Relaxed structures: InCr3VTe8

One point defect at a time was put into InCr3VTe8: Te vacancy (next to 3 Cr); Te vacancy (next to 3 Cr and 1 In); Cr-on-Te antisite (next to 2 Cr and 1 V). The perfect cell has 26 atoms. Its lattice was held, and the atoms relaxed.

A neutral Te vacancy (next to 3 Cr) in InCr3VTe8 (R3m), 26-atom cell, spin-polarized, relaxed in r2SCAN:
{"group": "R3m", "cell": {"a": 8.119, "c": 39.258}, "sites": [["Cr", "9b", 0.1676, 0.3353, 0.8951], ["Cr", "9b", 0.1761, 0.3522, 0.3938], ["In", "3a", 0, 0, 0.0011], ["In", "3a", 0, 0, 0.4985], ["Te", "3a", 0, 0, 0.4279], ["Te", "3a", 0, 0, 0.6869], ["Te", "3a", 0, 0, 0.9302], ["Te", "9b", 0.0036, 0.5018, 0.432], ["Te", "9b", 0.0081, 0.504, 0.9306], ["Te", "9b", 0.1888, 0.3776, 0.518], ["Te", "9b", 0.189, 0.3781, 0.0192], ["V", "3a", 0, 0, 0.3001], ["V", "3a", 0, 0, 0.7991]]}

A neutral Te vacancy (next to 3 Cr) in InCr3VTe8 (R3m), 26-atom cell, spin-polarized, relaxed in PBEsol:
{"group": "R3m", "cell": {"a": 7.963, "c": 38.075}, "sites": [["Cr", "9b", 0.0074, 0.5037, 0.4379], ["Cr", "9b", 0.0209, 0.5105, 0.9394], ["In", "3a", 0, 0, 0.5006], ["In", "3a", 0, 0, 0.9982], ["Te", "3a", 0, 0, 0.0703], ["Te", "3a", 0, 0, 0.3144], ["Te", "3a", 0, 0, 0.5726], ["Te", "9b", 0.0002, 0.5001, 0.069], ["Te", "9b", 0.0037, 0.5018, 0.5682], ["Te", "9b", 0.0499, 0.5249, 0.815], ["Te", "9b", 0.0505, 0.5253, 0.3142], ["V", "3a", 0, 0, 0.2021], ["V", "3a", 0, 0, 0.7009]]}

A neutral Te vacancy (next to 3 Cr and 1 In) in InCr3VTe8 (R3m), 26-atom cell, spin-polarized, relaxed in PBEsol:
{"group": "R3m", "cell": {"a": 7.963, "c": 38.075}, "sites": [["Cr", "9b", 0.0184, 0.5092, 0.4406], ["Cr", "9b", 0.0386, 0.5193, 0.9376], ["In", "3a", 0, 0, 0.5297], ["In", "3a", 0, 0, 0.9992], ["Te", "3a", 0, 0, 0.0732], ["Te", "3a", 0, 0, 0.3152], ["Te", "3a", 0, 0, 0.8146], ["Te", "9b", 0.0042, 0.5021, 0.5648], ["Te", "9b", 0.0307, 0.5154, 0.8154], ["Te", "9b", 0.0533, 0.5267, 0.3094], ["Te", "9b", 0.1685, 0.337, 0.4], ["V", "3a", 0, 0, 0.1973], ["V", "3a", 0, 0, 0.699]]}

A neutral Cr-on-Te antisite (next to 2 Cr and 1 V) in InCr3VTe8 (R3m), 26-atom cell, spin-polarized, relaxed in r2SCAN:
26
Lattice="4.0595 7.0313 0 4.0595 -7.0313 0 0 -4.6875 -13.086" pbc="T T T"
Te 3.849 -0.205 -12.502
Te 5.894 -3.379 -12.357
Te 2.351 -3.289 -12.367
Te 4.078 -7.008 -12.349
Cr 4.089 -4.783 -10.765
Cr 6.198 -1.144 -10.754
Cr 1.879 -1.104 -10.702
Te 4.062 -2.332 -9.46
Te 4.039 -9.45 -9.291
Te 2.131 -5.915 -9.276
Te 6.007 -5.884 -9.221
V 4.094 -7.218 -7.881
In 4.136 -2.56 -6.701
Te 1.804 -1.258 -5.988
Te 6.352 -1.184 -5.856
Te 4.052 -5.18 -5.85
Te 3.976 2.188 -5.766
Cr 2.096 0.891 -4.354
Cr 5.951 1.104 -4.282
Cr 4.16 4.434 -4.349
Te 3.876 -7.292 -2.839
Te 2.001 -3.662 -2.789
Te 4.036 0.024 -2.654
Cr 5.846 -1.504 -1.207
V 4.206 2.317 -1.152
In 0.132 0.119 -0.09

A neutral Cr-on-Te antisite (next to 2 Cr and 1 V) in InCr3VTe8 (R3m), 26-atom cell, spin-polarized, relaxed in PBEsol:
26
Lattice="3.9814 6.8959 0 3.9814 -6.8959 0 0 -4.5973 -12.6918" pbc="T T T"
Te 4.038 -6.895 -12.061
Te 3.884 -0.356 -12.089
Te 2.329 -3.257 -12.029
Te 5.738 -3.304 -11.984
Cr 4.01 -4.734 -10.442
Cr 1.85 -1.108 -10.387
Cr 6.124 -1.116 -10.419
Te 3.994 -2.308 -9.183
Te 3.979 -9.286 -8.97
Te 1.994 -5.751 -9.006
Te 5.957 -5.77 -8.943
V 3.951 -6.979 -7.695
In 3.99 -2.44 -6.448
Te 1.666 -1.14 -5.775
Te 6.21 -1.052 -5.666
Te 3.955 -5.05 -5.634
Te 3.877 2.218 -5.613
Cr 2.084 0.939 -4.144
Cr 5.788 1.17 -4.085
Cr 3.999 4.409 -4.148
Te 3.845 -7.034 -2.775
Te 1.982 -3.466 -2.662
Te 3.993 -0.141 -2.569
Cr 5.902 -1.801 -1.34
V 4.125 2.182 -1.266
In 0.083 0.016 -0.021
